Relaxed structures: Si0.03125Ge0.96875/Ge on Si(110)

Each layer is strained to the substrate's lattice, and an alloy is one quasirandom cell.

A superlattice of the two layers (Ge126Si2), relaxed in r2SCAN:
128
Lattice="7.682 0 0 0 10.864 0 0 0 32.6185" pbc="T T T"
Si 0 0.019 1.021
Ge 3.841 0.024 1.014
Ge 1.921 4.051 1.015
Ge 5.761 4.051 1.015
Ge 0 5.457 1.013
Ge 3.841 5.458 1.015
Ge 1.894 9.504 1.015
Ge 5.788 9.504 1.015
Ge 0 1.31 3.025
Ge 1.914 2.735 3.047
Ge 5.768 2.735 3.047
Ge 0 6.766 3.05
Ge 3.841 6.772 3.048
Ge 1.917 8.179 3.047
Ge 5.765 8.179 3.047
Ge 3.841 1.335 3.05
Ge 0 0.027 5.089
Ge 3.841 0.025 5.087
Ge 1.915 4.044 5.087
Ge 5.767 4.044 5.087
Ge 0 5.458 5.087
Ge 3.841 5.453 5.087
Ge 1.919 9.482 5.087
Ge 5.763 9.482 5.087
Ge 3.841 1.335 7.123
Ge 1.915 2.735 7.127
Ge 5.767 2.735 7.127
Ge 0 6.766 7.124
Ge 3.841 6.771 7.125
Ge 1.917 8.179 7.127
Ge 5.765 8.179 7.127
Ge 0 1.31 7.153
Si 0 0.018 9.155
Ge 3.841 0.025 9.16
Ge 1.921 4.051 9.16
Ge 5.761 4.051 9.16
Ge 0 5.457 9.161
Ge 3.841 5.459 9.159
Ge 1.895 9.504 9.159
Ge 5.787 9.504 9.159
Ge 0 1.307 11.159
Ge 3.841 1.334 11.197
Ge 1.914 2.733 11.191
Ge 5.768 2.733 11.191
Ge 0 6.768 11.198
Ge 3.841 6.776 11.19
Ge 1.917 8.181 11.193
Ge 5.765 8.181 11.193
Ge 0 0.027 13.223
Ge 3.841 0.025 13.236
Ge 1.917 4.046 13.229
Ge 5.765 4.046 13.229
Ge 0 5.458 13.235
Ge 3.841 5.454 13.224
Ge 1.92 9.482 13.236
Ge 5.762 9.482 13.236
Ge 0 1.334 15.266
Ge 3.841 1.334 15.274
Ge 1.921 2.743 15.272
Ge 5.761 2.743 15.272
Ge 0 6.764 15.276
Ge 3.841 6.76 15.269
Ge 1.921 8.172 15.273
Ge 5.761 8.172 15.273
Ge 0 0.024 17.309
Ge 3.841 0.026 17.314
Ge 1.921 4.048 17.314
Ge 5.761 4.048 17.314
Ge 0 5.457 17.315
Ge 3.841 5.457 17.313
Ge 1.922 9.48 17.313
Ge 5.76 9.48 17.313
Ge 0 1.331 19.352
Ge 3.841 1.332 19.355
Ge 1.92 2.741 19.354
Ge 5.762 2.741 19.354
Ge 0 6.765 19.355
Ge 3.841 6.764 19.355
Ge 1.921 8.174 19.355
Ge 5.761 8.174 19.355
Ge 0 0.026 21.396
Ge 3.841 0.026 21.396
Ge 1.92 4.048 21.396
Ge 5.762 4.048 21.396
Ge 0 5.457 21.395
Ge 3.841 5.457 21.396
Ge 1.921 9.481 21.396
Ge 5.761 9.481 21.396
Ge 0 1.331 23.44
Ge 3.841 1.332 23.436
Ge 1.92 2.741 23.437
Ge 5.762 2.741 23.437
Ge 0 6.765 23.436
Ge 3.841 6.765 23.437
Ge 1.92 8.174 23.437
Ge 5.762 8.174 23.437
Ge 0 0.026 25.485
Ge 3.841 0.025 25.477
Ge 1.92 4.048 25.478
Ge 5.762 4.048 25.478
Ge 0 5.457 25.476
Ge 3.841 5.457 25.479
Ge 1.921 9.48 25.478
Ge 5.761 9.48 25.478
Ge 0 1.334 27.528
Ge 3.841 1.333 27.517
Ge 1.921 2.743 27.52
Ge 5.761 2.743 27.52
Ge 0 6.763 27.517
Ge 3.841 6.76 27.523
Ge 1.921 8.172 27.518
Ge 5.761 8.172 27.518
Ge 0 0.026 29.572
Ge 3.841 0.025 29.557
Ge 1.918 4.046 29.564
Ge 5.764 4.046 29.564
Ge 0 5.457 29.557
Ge 3.841 5.456 29.568
Ge 1.92 9.481 29.557
Ge 5.762 9.481 29.557
Ge 0 1.308 31.636
Ge 3.841 1.334 31.596
Ge 1.914 2.733 31.602
Ge 5.768 2.733 31.602
Ge 0 6.767 31.594
Ge 3.841 6.776 31.604
Ge 1.916 8.181 31.6
Ge 5.766 8.181 31.6
